Relaxed structures from a DFT study of the aqueous cleavage of the Ge-S bond of Ge(OH)3-SGeH3 (a cluster model of sulfur-passivated germanium) by HF with H3O⁺; 3 further explicit waters, its parts already together

They can include metastable forms and fragments. Learned potentials proposed many of the starting structures.

The reactants' complex (1 F, 2 Ge, 16 H, 7 O and 1 S atoms, charge +1, singlet), relaxed in B3LYP-D4 in a continuum of water:
27
pbc="F F F"
O 1.258 -0.631 1.911
Ge 0.098 0.685 1.551
O 0.95 1.46 0.189
O -1.395 0.015 0.803
S -0.279 1.932 3.312
Ge -2.088 3.137 2.554
F 0.096 -3.385 -0.799
O -1.436 -1.562 -1.302
O 2.012 -2.103 -0.163
O 2.036 -0.059 -1.783
O -0.296 -0.274 -3.202
H 1.022 -1.157 2.694
H 0.526 2.28 -0.113
H -2.066 -0.268 1.448
H -2.168 4.267 3.585
H -3.308 2.211 2.582
H -1.749 3.627 1.142
H 0.621 -0.184 -2.845
H -1.42 -0.95 -0.503
H 1.162 -2.711 -0.449
H -0.803 -2.372 -1.087
H 1.754 -1.611 0.672
H 2.111 -1.375 -0.86
H 1.716 0.592 -1.109
H 2.876 0.284 -2.124
H -0.213 -0.797 -4.015
H -1.016 -1.05 -2.09

The products' complex (1 F, 2 Ge, 16 H, 7 O and 1 S atoms, charge +1, singlet), relaxed in B3LYP-D4 in a continuum of water:
27
pbc="F F F"
O 2.93 2.119 -0.615
Ge 1.236 1.696 -0.417
O 0.631 0.539 -1.623
O 1.04 1.303 1.269
S 1.659 -2.511 -1.61
Ge 2.274 -2.329 0.581
F 0.233 3.099 -0.809
O -2.495 2.164 -0.097
O -1.476 0.688 1.967
O -1.94 0.083 -1.422
O -1.966 -1.649 0.542
H 3.188 2.219 -1.547
H 1.083 -0.342 -1.614
H 0.108 1.063 1.532
H 3.109 -1.051 0.724
H 3.066 -3.587 0.962
H 0.936 -2.24 1.324
H -2.235 0.959 -0.929
H -1.683 0.68 2.914
H -2.755 -2.202 0.661
H -2.211 1.796 0.776
H -1.699 -0.207 1.624
H -1.792 2.793 -0.338
H -1.99 -0.651 -0.726
H -0.953 0.219 -1.594
H 2.91 -2.389 -2.104
H -1.21 -2.26 0.569

An intermediate (1 F, 2 Ge, 16 H, 7 O and 1 S atoms, charge +1, singlet), relaxed in B3LYP-D4 in a continuum of water:
27
pbc="F F F"
O -0.753 1.187 0.438
Ge -1.225 0.21 -1.023
O -2.502 -1.016 -0.736
O 0.019 -1.253 -0.316
S 0.024 0.242 -2.853
Ge -0.743 2.076 -3.961
F -2.443 1.509 -1.527
O 2.638 -0.507 -0.093
O 0.836 -0.546 3.604
O 1.451 1.013 1.699
O -0.715 -2.22 2.062
H 0.559 1.126 1.196
H -1.17 2.064 0.42
H 0.982 -1.022 -0.258
H -2.174 1.828 -4.452
H 0.245 2.153 -5.137
H -0.632 3.308 -3.055
H 0.287 -1.229 3.148
H 2.034 0.492 1.067
H 3.285 -1.173 0.191
H -3.369 -0.642 -0.963
H 1.588 -1.024 3.988
H -0.25 -1.633 0.569
H -0.588 -3.179 2.154
H 1.251 0.387 2.504
H -1.666 -2.077 2.202
H 3.029 -0.071 -0.869

An intermediate (1 F, 2 Ge, 16 H, 7 O and 1 S atoms, charge +1, singlet), relaxed in B3LYP-D4 in a continuum of water:
27
pbc="F F F"
O -1.273 -1.332 -0.266
Ge 0.114 -0.683 0.801
O -0.8 0.863 1.162
O 1.238 -0.612 -0.627
S 0.311 -2.279 2.338
Ge -0.998 -3.954 1.537
F 1.615 0.2 1.782
O 1.656 1.921 -1.362
O -0.948 2.216 -1.036
O 2.568 2.308 0.963
O -1.799 0.256 -2.361
H -2.11 -1.394 0.221
H -0.348 1.383 1.847
H 1.584 0.931 -1.234
H -0.492 -4.392 0.157
H -0.784 -5.055 2.589
H -2.465 -3.502 1.495
H 0.848 -1.1 -1.371
H 2.183 2.08 -2.162
H 2.258 2.293 -0.026
H 0.026 2.266 -1.28
H -1.355 1.475 -1.658
H -0.944 1.77 -0.114
H 2.18 1.432 1.37
H 2.144 3.066 1.406
H -2.752 0.256 -2.542
H -1.656 -0.413 -1.631

An intermediate (1 F, 2 Ge, 16 H, 7 O and 1 S atoms, charge +1, singlet), relaxed in B3LYP-D4 in a continuum of water:
27
pbc="F F F"
O 1.275 1.669 -1.527
Ge -0.045 1.842 -0.317
O -0.701 0.328 0.38
O -0.293 3.378 0.558
S 1.907 1.631 1.382
Ge 0.884 0.741 3.259
F -1.367 2.101 -1.533
O -1.227 -2.996 -1.305
O 0.662 -1.852 -0.023
O -2.871 -0.822 -0.795
O 2.36 -0.874 -1.658
H 0.94 1.87 -2.419
H -1.542 0.039 -0.064
H -1.053 3.857 0.186
H 1.905 0.942 4.384
H -0.37 1.599 3.423
H 0.612 -0.728 2.943
H -1.925 -2.313 -1.161
H -0.039 -2.4 -0.546
H 3.272 -0.858 -1.326
H -1.569 -3.811 -0.904
H 1.388 -1.533 -0.684
H 0.166 -1.006 0.237
H -3.243 -0.38 -1.575
H -3.626 -0.955 -0.198
H 2.437 0.465 0.949
H 2.062 0.067 -1.665
